Relaxed structures from a DFT study of one HCl molecule in organosilicate glass (SiCOH) with one methyl group to three Si (modelled as Si30C10O55H30)

They can include metastable forms, forms that only their symmetry keeps from distorting, and reference structures, such as a clean host or a free molecule. Many lattices were held, and may come from another functional. Learned potentials proposed many of the starting structures, and made any amorphous part.

A cell of the film with one added HCl (10 C, 1 Cl, 31 H, 55 O and 30 Si atoms), relaxed in r2SCAN+rVV10:
127
Lattice="11.9381 -0.1924 -0.2767 -0.1928 12.2302 -0.2485 -0.2786 -0.251 11.684" pbc="T T T"
Si 3.561 7.668 -0.195
C 9.14 9.723 -0.219
O 3.007 9.188 -0.102
O 5.825 3.081 -0.012
O 1.294 11.144 -0.017
O 3.39 4.157 0.066
O 0.797 4.55 0.08
O 2.405 6.611 0.181
Si 7.442 10.229 0.244
H 0.068 1.565 0.326
Si 4.261 2.811 0.316
O 10.353 5.047 0.69
Si 2.208 5.076 0.698
H 9.778 9.747 0.667
O 7.761 4.653 0.826
O 4.809 7.428 0.784
O 7.436 11.652 1.056
H 1.5 2.047 1.237
O 6.805 9.117 1.244
C 0.604 1.423 1.267
Si 0.872 11.908 1.344
H 11.703 7.689 1.613
H 9.505 2.172 1.718
Si 9.141 4.614 1.685
O 11.577 10.866 1.716
O 4.162 2.479 1.923
Si 5.791 8.045 1.885
H -0.023 1.794 2.083
H 1.413 8.429 2.249
C 9.468 2.98 2.457
C 2.19 5.001 2.537
O 6.628 6.835 2.522
O 2.075 11.877 2.467
Si 6.879 -0.108 2.649
O 6.501 1.452 2.556
O 5.302 11.295 2.629
C 0.399 8.34 2.656
H 2.052 3.973 2.887
H 1.378 5.613 2.941
O 8.988 5.737 2.862
Si 11.678 9.775 2.924
H 10.423 2.995 2.995
H 3.134 5.373 2.951
O 4.892 8.727 3.05
Si 5.257 2.333 3.094
H 8.687 2.726 3.18
O 5.868 3.769 3.533
H 0.449 7.665 3.519
O 10.163 9.627 3.467
Si 7.782 6.528 3.597
Si 4.869 10.183 3.735
O 7.631 11.876 3.698
Si 2.102 11.428 4.033
O 8.336 7.891 4.236
O 3.392 10.48 4.286
O 0.732 10.622 4.341
O 4.599 1.675 4.418
Si 9.397 8.997 4.729
O 7.127 5.668 4.806
O 5.967 10.243 4.936
Si 6.256 4.332 4.999
Si 7.335 11.12 5.099
H 10.231 5.235 5.151
O 2.429 0.482 5.272
O 8.575 10.171 5.473
Si 3.733 1.315 5.738
O 10.48 8.351 5.718
O 7.185 3.214 5.775
O 4.882 4.638 5.814
Cl 10.837 0.921 6.099
C 10.17 5.526 6.205
O 7.289 -0.05 6.541
O 3.305 2.657 6.536
H 9.113 5.612 6.478
O 0.721 7.117 6.46
Si 11.059 7.094 6.548
O 4.644 0.389 6.708
H 9.989 1.646 6.754
H 10.603 4.713 6.8
Si 3.74 4.175 6.883
O 2.411 5.099 6.858
H 7.419 9.03 7.284
Si 7.383 3.079 7.384
Si 1.885 6.531 7.423
Si 6.055 0.402 7.497
O 3.179 7.514 7.472
O 6.371 1.932 7.94
O 8.878 2.728 7.935
O 7.013 4.54 7.958
O 10.938 7.491 8.128
H 8.498 10.045 8.246
O 5.615 6.696 8.287
C 7.632 9.381 8.296
H 2.184 9.686 8.323
O 4.412 4.324 8.363
O 5.799 11.651 8.521
Si 4.358 7.688 8.573
O 4.84 9.214 8.585
Si 5.76 5.157 8.768
H 1.172 11.054 8.784
O 1.218 6.434 8.916
H 7.915 8.499 8.88
Si 6.118 10.128 9.023
C 2.012 10.426 9.108
H 2.898 11.062 9.166
H 8.753 0.154 9.445
H 10.495 0.472 9.406
Si 9.165 2.539 9.569
Si -0.033 7.231 9.626
C 9.551 0.771 9.874
H 3.646 1.41 9.902
O 10.358 3.531 10.03
O 3.778 7.176 9.981
O 7.802 2.96 10.342
O 6.097 5.013 10.338
O 11.094 6.05 10.326
O 0.409 8.539 10.461
O 6.182 10.16 10.644
Si 1.545 9.689 10.727
H 9.318 10.129 10.719
H 9.601 0.552 10.945
C 3.431 1.164 10.949
H 2.365 0.942 11.028
Si 10.992 4.616 11.057
H 8.87 8.451 11.067
H 3.994 0.259 11.201
Si 6.735 3.803 11.224

A cell of the film with one added HCl (10 C, 1 Cl, 31 H, 55 O and 30 Si atoms), relaxed in r2SCAN+rVV10:
127
Lattice="11.9381 -0.1924 -0.2767 -0.1928 12.2302 -0.2485 -0.2786 -0.251 11.684" pbc="T T T"
Si 3.569 7.662 -0.196
C 9.146 9.704 -0.212
O 3.02 9.184 -0.095
O 5.825 3.072 0.011
O 1.276 11.115 -0.011
O 3.392 4.152 0.094
O 0.802 4.554 0.098
O 2.413 6.61 0.199
H 0.105 1.566 0.264
Si 4.262 2.804 0.337
Si 7.446 10.202 0.255
Si 2.212 5.077 0.718
O 10.356 5.054 0.695
H 9.779 9.719 0.678
O 7.76 4.658 0.823
O 4.833 7.413 0.761
O 7.435 11.624 1.067
C 0.606 1.427 1.225
H 1.504 2.049 1.226
O 6.826 9.089 1.266
Si 0.857 11.914 1.328
H 9.503 2.153 1.668
Si 9.142 4.596 1.675
H 11.69 7.706 1.659
O 11.553 10.901 1.724
O 4.163 2.466 1.944
Si 5.799 8.016 1.884
H -0.05 1.805 2.014
H 1.396 8.491 2.234
C 9.463 2.949 2.421
O 6.623 6.804 2.531
O 2.059 11.882 2.454
O 6.499 1.423 2.557
C 2.192 5.012 2.557
O 5.283 11.269 2.619
Si 6.867 -0.138 2.652
C 0.397 8.385 2.676
H 2.056 3.986 2.916
O 8.988 5.698 2.87
Si 11.65 9.812 2.93
H 10.413 2.953 2.969
H 3.135 5.389 2.97
H 1.379 5.625 2.958
O 4.88 8.695 3.035
Si 5.268 2.316 3.106
H 8.673 2.687 3.131
O 5.887 3.748 3.542
H 0.49 7.725 3.547
O 10.146 9.667 3.493
Si 7.785 6.496 3.599
Si 4.845 10.151 3.717
O 7.603 11.838 3.711
Si 2.104 11.436 4.015
O 8.359 7.861 4.215
O 3.356 10.442 4.251
O 4.624 1.654 4.437
O 0.698 10.683 4.358
Si 9.383 8.984 4.734
O 7.133 5.653 4.818
O 5.92 10.216 4.936
Si 6.27 4.31 5.011
Si 7.294 11.083 5.11
H 10.204 5.239 5.176
O 2.447 0.473 5.266
O 8.523 10.12 5.484
O 10.489 8.36 5.714
Si 3.747 1.306 5.752
O 7.196 3.194 5.783
O 4.886 4.619 5.811
H -0.239 11.769 5.798
C 10.15 5.543 6.226
Cl 11.196 0.155 6.498
O 3.298 2.649 6.533
H 9.096 5.652 6.499
O 0.72 7.115 6.452
Si 11.061 7.101 6.55
O 7.261 -0.092 6.555
O 4.63 0.379 6.743
H 10.566 4.73 6.831
O 2.411 5.093 6.839
Si 3.739 4.167 6.878
H 7.417 9.004 7.31
Si 7.406 3.059 7.393
Si 1.884 6.52 7.412
Si 6.05 0.387 7.523
O 3.178 7.505 7.464
O 6.382 1.916 7.947
O 8.887 2.731 7.961
O 7.004 4.523 7.952
O 10.955 7.51 8.128
H 8.49 10.046 8.249
O 5.61 6.682 8.292
C 7.631 9.373 8.315
H 2.184 9.677 8.329
O 4.401 4.315 8.361
Si 4.353 7.676 8.571
O 4.837 9.201 8.589
O 5.791 11.641 8.552
Si 5.756 5.138 8.765
H 1.144 11.026 8.791
O 1.216 6.412 8.903
H 7.926 8.503 8.911
Si 6.113 10.113 9.04
C 1.998 10.415 9.113
H 2.872 11.068 9.169
H 8.757 0.132 9.446
H 10.497 0.446 9.458
Si 9.166 2.518 9.577
Si -0.027 7.213 9.622
C 9.541 0.75 9.897
H 3.66 1.407 9.92
O 3.758 7.167 9.973
O 10.367 3.495 10.063
O 6.086 4.989 10.336
O 11.089 6.025 10.305
O 7.804 2.941 10.362
O 0.426 8.505 10.476
Si 1.548 9.669 10.733
O 6.174 10.123 10.662
H 9.325 10.121 10.736
H 9.559 0.534 10.971
H 2.361 0.951 11.028
C 3.43 1.162 10.964
Si 10.994 4.602 11.063
H 8.88 8.438 11.062
H 3.982 0.251 11.222
Si 6.734 3.79 11.228

A cell of the film with one added HCl (10 C, 1 Cl, 31 H, 55 O and 30 Si atoms), relaxed in r2SCAN+rVV10:
127
Lattice="11.9381 -0.1924 -0.2767 -0.1928 12.2302 -0.2485 -0.2786 -0.251 11.684" pbc="T T T"
Si 3.562 7.669 -0.206
C 9.134 9.731 -0.233
O 3.01 9.189 -0.101
O 5.828 3.075 -0.033
O 1.299 11.145 -0.015
O 3.393 4.161 0.051
O 0.798 4.551 0.082
O 2.406 6.613 0.177
Si 7.434 10.233 0.229
H 0.033 1.561 0.336
Si 4.263 2.813 0.29
O 10.35 5.042 0.683
Si 2.213 5.076 0.69
H 9.772 9.76 0.653
O 7.755 4.648 0.818
O 4.818 7.423 0.761
O 7.426 11.659 1.036
H 1.495 2.048 1.196
O 6.8 9.125 1.237
C 0.599 1.427 1.261
Si 0.869 11.915 1.339
H 11.747 7.693 1.601
H 9.503 2.173 1.723
Si 9.136 4.613 1.676
O 11.58 10.87 1.716
O 4.16 2.469 1.896
Si 5.785 8.049 1.87
H -0.002 1.81 2.092
H 1.446 8.449 2.259
O 6.5 1.456 2.55
C 9.465 2.984 2.459
C 2.205 4.998 2.529
O 6.621 6.848 2.522
O 2.072 11.894 2.467
Si 6.877 -0.104 2.632
O 5.297 11.302 2.614
C 0.429 8.348 2.654
O 8.979 5.741 2.848
H 2.065 3.969 2.878
H 3.153 5.366 2.941
H 1.397 5.611 2.94
Si 11.683 9.773 2.918
H 10.418 3.004 2.998
O 4.866 8.734 3.019
Si 5.246 2.332 3.074
H 8.682 2.733 3.183
O 5.843 3.769 3.524
H 0.476 7.671 3.515
O 10.171 9.611 3.458
Si 7.776 6.528 3.591
Si 4.868 10.185 3.714
O 7.63 11.872 3.679
Si 2.102 11.428 4.024
O 8.336 7.885 4.239
O 3.399 10.5 4.284
O 0.731 10.63 4.341
O 4.574 1.662 4.388
Si 9.4 8.99 4.724
O 7.116 5.664 4.792
O 5.973 10.225 4.908
Si 6.246 4.327 4.989
H 10.211 5.243 5.148
Si 7.334 11.112 5.078
O 2.41 0.485 5.284
O 8.585 10.178 5.454
Si 3.74 1.318 5.728
O 10.48 8.354 5.722
O 7.174 3.205 5.753
O 4.87 4.635 5.803
H 0.654 1.12 6.023
Cl 11.467 1.404 6.163
C 10.149 5.531 6.203
O 7.282 -0.063 6.521
O 3.296 2.654 6.523
H 9.092 5.63 6.472
O 0.711 7.111 6.455
Si 11.05 7.089 6.548
O 4.646 0.389 6.692
H 10.568 4.709 6.796
Si 3.733 4.175 6.876
O 2.401 5.093 6.851
H 7.418 9.032 7.268
Si 7.399 3.077 7.362
Si 1.876 6.525 7.417
Si 6.061 0.402 7.484
O 3.171 7.509 7.458
O 6.38 1.93 7.919
O 8.883 2.756 7.923
O 7 4.539 7.923
O 10.936 7.492 8.129
H 8.494 10.049 8.234
O 5.606 6.691 8.277
C 7.629 9.382 8.282
H 2.183 9.692 8.322
O 4.405 4.319 8.355
O 5.794 11.649 8.506
Si 4.351 7.686 8.557
O 4.837 9.211 8.564
Si 5.759 5.149 8.75
H 1.177 11.063 8.79
O 1.216 6.432 8.912
H 7.913 8.5 8.864
Si 6.113 10.125 9.007
C 2.016 10.432 9.109
H 2.905 11.063 9.168
H 8.779 0.16 9.403
H 10.518 0.489 9.377
Si 9.177 2.546 9.537
Si -0.032 7.231 9.625
C 9.57 0.779 9.841
H 3.63 1.428 9.871
O 10.369 3.535 10.019
O 3.767 7.184 9.966
O 7.819 2.956 10.337
O 6.105 5.003 10.318
O 11.098 6.055 10.332
O 0.414 8.541 10.456
O 6.172 10.154 10.628
Si 1.549 9.69 10.726
H 9.308 10.139 10.704
H 9.612 0.554 10.912
C 3.427 1.172 10.918
H 2.364 0.943 11.006
Si 10.993 4.615 11.052
H 8.869 8.459 11.055
H 4 0.269 11.157
Si 6.744 3.795 11.207

A cell of the film with one added HCl (10 C, 1 Cl, 31 H, 55 O and 30 Si atoms), relaxed in r2SCAN+rVV10:
127
Lattice="11.9381 -0.1924 -0.2767 -0.1928 12.2302 -0.2485 -0.2786 -0.251 11.684" pbc="T T T"
H 8.518 8.266 -0.335
O 3.43 4.11 -0.114
Si 3.421 7.547 -0.099
O 2.87 9.066 -0.091
O 2.228 6.472 0.001
Si 4.291 2.74 0.079
C 8.711 9.244 0.121
O 1.294 11.103 0.064
Si 7.131 10.164 0.34
Cl 9.836 0.368 0.381
Si 2.163 4.921 0.511
H 0.526 1.74 0.572
O 10.377 4.813 0.608
O 7.833 4.237 0.743
O 6.041 9.148 0.98
H 10.201 11.831 1.028
H 9.15 9.058 1.109
O 4.333 7.23 1.194
O 7.259 11.414 1.361
C 0.985 1.437 1.513
H 11.754 7.809 1.54
Si 1.009 11.861 1.461
H 1.967 1.907 1.601
Si 9.17 4.471 1.642
O 4.24 2.411 1.685
O 11.601 10.952 1.819
Si 5.496 8.016 1.971
H 9.691 2.123 2.196
H 0.362 1.823 2.328
H 1.44 8.495 2.332
C 2.131 4.865 2.353
O 6.655 6.98 2.36
O 8.922 5.76 2.623
O 2.175 11.605 2.593
Si 6.567 12.048 2.648
O 6.445 1.379 2.688
C 9.578 3.061 2.741
H 2.006 3.851 2.741
H 1.3 5.476 2.725
C 0.398 8.395 2.658
H 3.06 5.278 2.761
Si 5.184 2.348 2.98
Si 11.665 9.802 2.992
O 5.172 11.282 2.994
H 10.512 3.268 3.277
O 4.883 8.66 3.324
O 5.758 3.813 3.372
Si 7.771 6.549 3.434
H 8.79 2.921 3.49
H 0.382 7.659 3.471
O 10.139 9.665 3.494
O 7.566 11.836 3.907
Si 4.821 10.096 4.048
O 8.387 7.845 4.162
Si 2.106 11.318 4.201
O 4.336 1.835 4.253
O 0.679 10.599 4.468
O 7.076 5.675 4.611
O 3.333 10.341 4.615
Si 9.412 8.944 4.737
Si 6.175 4.362 4.838
H 10.491 5.271 4.955
O 5.963 10.149 5.208
O 2.416 0.457 5.325
Si 7.339 11.032 5.289
O 7.08 3.207 5.581
O 8.594 10.067 5.559
Si 3.707 1.379 5.663
O 4.832 4.678 5.707
O 10.531 8.295 5.681
C 10.337 5.477 6.02
H 9.258 5.527 6.204
O 4.771 0.467 6.474
Si 11.134 7.052 6.521
O 0.825 7.195 6.536
O 3.323 2.683 6.551
H 10.727 4.628 6.591
O 7.375 -0.123 6.728
Si 3.769 4.215 6.86
O 2.434 5.132 6.907
Si 7.371 3.129 7.181
H 7.419 9.112 7.418
Si 6.051 0.465 7.466
Si 1.945 6.557 7.524
O 8.871 2.816 7.664
O 7.034 4.618 7.712
O 3.264 7.488 7.691
O 6.367 2.014 7.831
H 10.572 0.833 8.111
O 10.896 7.368 8.106
O 4.499 4.383 8.311
H 8.437 10.255 8.308
O 5.729 6.742 8.426
H 2.1 9.639 8.364
C 7.595 9.565 8.395
O 5.577 11.744 8.485
Si 5.887 5.156 8.709
Si 4.449 7.678 8.785
O 4.848 9.228 8.809
H 1.134 11.041 8.826
O 1.224 6.456 8.987
C 10.122 0.868 9.11
H 7.899 8.748 9.059
Si 6.055 10.293 9.08
C 1.958 10.39 9.146
H 9.414 0.038 9.181
Si 9.297 2.508 9.231
H 2.863 10.995 9.193
Si -0.083 7.211 9.649
H 3.481 1.339 9.699
O 10.325 3.642 9.761
H 10.904 0.712 9.852
O 7.955 2.645 10.169
O 6.373 4.83 10.212
O 3.98 7.113 10.221
O 11.092 6.046 10.398
O 0.267 8.577 10.442
O 6.208 10.518 10.671
C 3.328 1.119 10.762
Si 1.463 9.651 10.754
H 2.261 0.952 10.921
Si 10.981 4.529 10.94
H 3.867 0.193 10.988
Si 6.886 3.517 11.039
H 9.175 9.517 11.199
O 5.572 2.648 11.352
O 0.497 4.1 11.553

A cell of the film with one added HCl (10 C, 1 Cl, 31 H, 55 O and 30 Si atoms), relaxed in r2SCAN+rVV10:
127
Lattice="11.9381 -0.1924 -0.2767 -0.1928 12.2302 -0.2485 -0.2786 -0.251 11.684" pbc="T T T"
Si 3.554 7.676 -0.151
C 9.117 9.739 -0.191
O 3.329 4.127 0.149
O 0.755 4.596 0.079
O 3.01 9.188 0.065
O 1.277 11.143 0.064
O 2.399 6.609 0.202
O 5.823 3.213 0.258
Si 7.394 10.165 0.263
H -0.018 1.571 0.454
Si 4.26 2.839 0.46
Si 2.161 5.087 0.737
H 9.757 9.845 0.687
O 7.814 4.845 0.798
O 10.404 5.232 0.795
O 4.832 7.368 0.768
O 7.328 11.604 1.044
H 1.526 2.027 1.18
C 0.617 1.44 1.333
O 6.809 9.051 1.298
Si 0.849 11.919 1.416
H 9.544 2.28 1.536
H 11.666 7.721 1.569
Si 9.155 4.715 1.703
O 11.53 10.903 1.78
Si 5.772 7.981 1.911
O 4.092 2.484 2.057
H 0.099 1.863 2.199
H 1.374 8.459 2.225
C 9.439 3.016 2.34
Si 6.607 12.057 2.409
O 2.044 11.857 2.543
O 6.427 1.389 2.592
C 2.099 5.027 2.575
O 6.572 6.764 2.581
C 0.359 8.354 2.626
O 5.225 11.232 2.651
H 10.348 2.985 2.95
H 1.985 3.997 2.925
Si 11.631 9.766 2.946
H 8.601 2.699 2.969
H 3.023 5.428 3.01
H 1.261 5.617 2.957
O 8.966 5.73 2.967
O 4.835 8.662 3.047
Si 5.223 2.287 3.188
H 0.408 7.654 3.469
O 10.117 9.587 3.484
O 5.881 3.703 3.62
Si 7.725 6.498 3.668
O 7.572 11.796 3.691
Si 4.81 10.109 3.752
Si 2.064 11.369 4.096
O 8.24 7.892 4.269
O 3.34 10.399 4.326
O 0.685 10.571 4.386
O 4.594 1.61 4.517
Si 9.34 8.964 4.742
O 7.088 5.642 4.887
O 5.92 10.166 4.944
Si 6.254 4.281 5.084
Si 7.275 11.061 5.104
O 2.405 0.409 5.35
H 10.098 5.116 5.397
O 8.538 10.146 5.494
O 10.416 8.266 5.706
Si 3.704 1.245 5.822
O 7.206 3.19 5.858
O 4.863 4.559 5.882
C 10.081 5.498 6.423
O 0.666 7.039 6.446
O 7.226 -0.094 6.53
O 3.251 2.596 6.594
Si 11.024 7.06 6.581
H 9.036 5.651 6.713
O 4.597 0.327 6.813
Si 3.699 4.112 6.93
O 2.384 5.056 6.865
H 10.498 4.723 7.076
H 7.456 8.938 7.327
Si 1.847 6.487 7.412
Si 6.041 0.35 7.545
Si 7.372 3.04 7.471
O 3.118 7.498 7.462
Cl 11.034 10.825 7.696
O 6.352 1.879 7.983
O 6.941 4.495 8.032
H 10.983 9.554 7.952
O 8.843 2.727 8.071
O 10.996 7.614 8.136
O 5.519 6.639 8.307
C 7.656 9.307 8.336
H 8.506 9.991 8.281
O 4.336 4.264 8.425
H 2.339 9.862 8.442
O 4.859 9.177 8.497
Si 4.301 7.681 8.559
O 5.849 11.594 8.57
Si 5.677 5.113 8.815
O 1.181 6.396 8.907
H 7.946 8.441 8.94
Si 6.128 10.05 9.029
H 1.603 11.343 9.038
C 2.283 10.529 9.306
H 3.272 10.959 9.465
H 8.811 0.187 9.616
Si 0.009 7.278 9.639
Si 9.09 2.588 9.7
H 10.522 0.572 9.794
H 3.791 1.429 10.022
O 3.692 7.281 9.989
C 9.518 0.856 10.119
O 10.224 3.657 10.153
O 11.088 6.146 10.344
O 7.688 2.971 10.433
O 5.983 5.022 10.393
O 0.518 8.586 10.423
O 6.128 10.016 10.655
H 9.245 10.143 10.716
Si 1.628 9.729 10.822
H 2.531 0.856 11.123
C 3.577 1.166 11.065
Si 10.959 4.727 11.115
H 8.91 8.453 11.139
H 9.431 0.676 11.196
H 4.207 0.308 11.328
Si 6.691 3.886 11.318

A cell of the film (10 C, 30 H, 55 O and 30 Si atoms), relaxed in r2SCAN+rVV10:
125
Lattice="11.9381 -0.1924 -0.2767 -0.1928 12.2302 -0.2485 -0.2786 -0.251 11.684" pbc="T T T"
Si 3.567 7.654 -0.197
C 9.132 9.71 -0.218
O 3.021 9.176 -0.086
O 5.82 3.09 0.016
O 1.3 11.127 -0.009
O 3.374 4.139 0.074
O 0.785 4.551 0.112
O 2.408 6.6 0.183
Si 7.431 10.208 0.246
H 0.075 1.546 0.311
Si 4.258 2.804 0.331
Si 2.206 5.07 0.712
O 10.341 5.074 0.695
H 9.768 9.728 0.669
O 7.745 4.687 0.829
O 4.824 7.398 0.767
O 7.419 11.634 1.053
H 1.499 2.035 1.231
C 0.604 1.41 1.257
O 6.802 9.098 1.255
Si 0.87 11.897 1.346
H 11.721 7.683 1.597
H 9.479 2.188 1.674
Si 9.127 4.631 1.681
O 11.572 10.858 1.717
O 4.151 2.471 1.938
Si 5.783 8.024 1.884
H -0.031 1.787 2.064
H 1.425 8.429 2.254
C 9.452 2.983 2.427
O 6.612 6.826 2.546
O 2.068 11.869 2.474
Si 6.862 -0.126 2.645
O 6.488 1.434 2.553
C 2.207 5.005 2.551
C 0.407 8.333 2.65
O 5.284 11.279 2.626
H 2.078 3.978 2.907
O 8.98 5.736 2.875
Si 11.674 9.762 2.92
H 10.412 2.99 2.954
H 3.154 5.383 2.955
H 1.397 5.615 2.962
O 4.857 8.709 3.026
Si 5.251 2.319 3.103
H 8.674 2.723 3.151
O 5.871 3.751 3.543
H 0.452 7.654 3.509
O 10.159 9.604 3.461
Si 7.771 6.518 3.615
Si 4.851 10.159 3.724
O 7.612 11.858 3.696
Si 2.094 11.415 4.038
O 8.326 7.88 4.256
O 3.382 10.464 4.29
O 0.722 10.609 4.343
O 4.599 1.656 4.428
Si 9.394 8.985 4.73
O 7.123 5.652 4.821
O 5.96 10.199 4.918
Si 6.259 4.31 5.011
Si 7.315 11.092 5.092
H 10.199 5.237 5.171
O 2.423 0.467 5.279
O 8.579 10.172 5.465
Si 3.73 1.298 5.746
O 10.481 8.352 5.724
O 7.191 3.195 5.781
O 4.878 4.614 5.816
C 10.143 5.535 6.224
O 7.265 -0.086 6.538
O 3.293 2.641 6.538
H 9.087 5.642 6.494
O 0.712 7.101 6.454
Si 11.054 7.092 6.553
O 4.632 0.373 6.724
H 10.556 4.718 6.826
O 2.404 5.084 6.846
Si 3.733 4.159 6.883
H 7.419 9.026 7.282
Si 7.398 3.061 7.391
Si 1.879 6.515 7.414
Si 6.049 0.386 7.505
O 3.171 7.502 7.461
O 6.377 1.914 7.939
O 8.878 2.737 7.964
O 6.996 4.523 7.952
O 10.949 7.5 8.132
O 5.603 6.68 8.28
C 7.629 9.372 8.298
H 2.2 9.683 8.333
H 8.494 10.038 8.254
O 4.396 4.311 8.366
O 5.794 11.638 8.533
Si 4.349 7.676 8.562
O 4.837 9.2 8.572
Si 5.748 5.141 8.763
H 1.192 11.049 8.805
O 1.217 6.415 8.908
H 7.913 8.487 8.876
Si 6.112 10.111 9.024
C 2.031 10.418 9.124
H 2.918 11.052 9.185
H 8.72 0.156 9.493
H 10.466 0.45 9.451
Si 9.156 2.537 9.582
Si -0.024 7.22 9.626
C 9.526 0.769 9.912
H 3.663 1.398 9.917
O 3.763 7.174 9.971
O 10.357 3.518 10.059
O 6.079 5.005 10.335
O 11.098 6.041 10.321
O 7.798 2.963 10.37
O 0.43 8.521 10.465
O 6.169 10.127 10.646
Si 1.561 9.674 10.738
H 9.307 10.124 10.726
H 9.573 0.563 10.986
H 2.386 0.914 11.04
C 3.449 1.15 10.963
Si 10.986 4.617 11.07
H 8.865 8.441 11.06
H 4.024 0.252 11.218
Si 6.725 3.811 11.234

A cell of the film with one added HCl (10 C, 1 Cl, 31 H, 55 O and 30 Si atoms), relaxed in r2SCAN+rVV10:
127
Lattice="12.0068 0.1741 -0.2064 0.1736 11.9403 -0.0098 -0.2065 -0.0116 12.2432" pbc="T T T"
H 2.844 0.545 0.03
O 8.92 1.974 -0.016
H 2.777 9.501 0.039
C 11.236 0.325 0.101
O 6.755 3.479 0.241
O 8.796 8.676 0.17
H 11.873 1.186 0.321
O 8.736 11.302 0.26
Si 8.348 3.421 0.427
O 6.507 9.998 0.373
Si 3.097 4.955 0.492
Si 9.514 0.616 0.649
H 11.837 11.381 0.577
Si 8.057 9.953 0.83
Si 5.047 9.544 0.911
O 3.517 6.255 1.345
O 2.449 3.873 1.51
O 5.292 8.129 1.676
O 8.703 3.7 1.97
O 4.567 10.613 2.05
O 9.428 0.78 2.276
H 1.636 0.917 2.288
O 4.363 2.245 2.268
Si 4.529 6.915 2.401
O 8.225 9.847 2.44
O 6.81 1.224 2.702
Si 2.938 2.933 2.732
O 5.649 5.848 2.885
H 11.58 9.002 2.981
C 1.671 1.654 3.098
H 0.671 2.081 3.209
Si 8.287 1.019 3.384
Si 5.378 1.609 3.357
H 11.302 4.078 3.406
Si 8.87 3.852 3.568
H 10.51 5.634 3.645
H 0.522 10.283 3.551
Si 4.789 10.719 3.65
O 3.69 7.448 3.674
C 11.772 9.768 3.739
H 10.851 10.338 3.891
O 4.646 0.337 4.036
H 1.919 1.126 4.025
C 10.501 4.583 3.956
Si 7.809 10.179 3.967
O 3.29 3.822 4.074
O 6.2 10.057 4.102
O 8.669 2.348 4.227
O 7.664 4.72 4.173
Si 6.398 5.682 4.314
O 8.347 11.669 4.344
O 3.586 9.985 4.431
O 5.579 2.655 4.576
O 6.946 7.099 4.815
H 11.047 2.096 4.903
Si 3.376 8.441 4.907
H 10.737 4.552 5.022
O 8.475 9.172 5.035
H 11.796 0.499 5.052
Si 4.493 3.712 5.175
O 5.304 5.098 5.368
O 1.854 8.253 5.369
Si 0.352 8.847 5.517
C 11.208 1.257 5.579
O 11.443 7.747 5.745
H 10.237 0.817 5.825
Si 7.822 7.939 5.87
H 7.97 2.229 6.077
O 4.367 8.126 6.126
O 9.019 7.083 6.524
O 3.918 3.254 6.602
O 0.339 9.985 6.69
O 1.545 2.201 6.924
Si 10.587 7.053 6.918
O 6.832 8.44 7.032
O 3.667 0.636 7.051
O 11.017 5.499 7.126
Si 0.081 1.591 7.303
Cl 7.676 1.999 7.315
Si 3.088 2.123 7.39
Si 5.258 8.647 7.379
O 5.063 10.257 7.569
O 11.303 2.942 7.914
Si 3.947 11.303 8.048
O 2.522 10.521 8.08
Si 0.909 10.627 8.06
O 0.29 0.244 8.232
O 10.823 7.887 8.287
Si 11.166 4.475 8.386
H 4.774 6.617 8.602
H 8.253 9.332 8.698
C 4.732 7.682 8.846
O 3.213 2.353 8.989
H 5.33 4.406 9.027
H 3.692 7.924 9.091
O 9.86 4.664 9.342
O 0.344 9.762 9.308
H 6.958 3.88 9.45
O 0.469 4.757 9.456
Si 11.643 8.551 9.522
O 4.293 11.885 9.527
H 5.349 7.854 9.732
C 8.017 9.51 9.748
C 6.072 4.399 9.833
H 6.939 9.389 9.878
H 8.25 10.556 9.977
H 6.36 5.432 10.055
Si 3.674 1.368 10.224
O 0.745 7.3 10.233
O 8.842 6.84 10.521
Si 9.65 5.457 10.749
Si 0.55 5.761 10.735
O 10.587 8.839 10.705
H 1.478 0.532 10.926
Si 9.005 8.432 10.851
O 4.949 2.033 10.964
H 3.679 10.183 11.083
Si 5.417 3.552 11.324
O 11.141 5.8 11.324
H 3.623 8.431 11.346
H 11.227 12.083 11.253
C 2.29 1.095 11.398
O 1.77 5.369 11.674
H 1.882 2.048 11.75
O 8.848 4.543 11.778
C 3.57 9.404 11.842
O 4.146 4.351 11.943
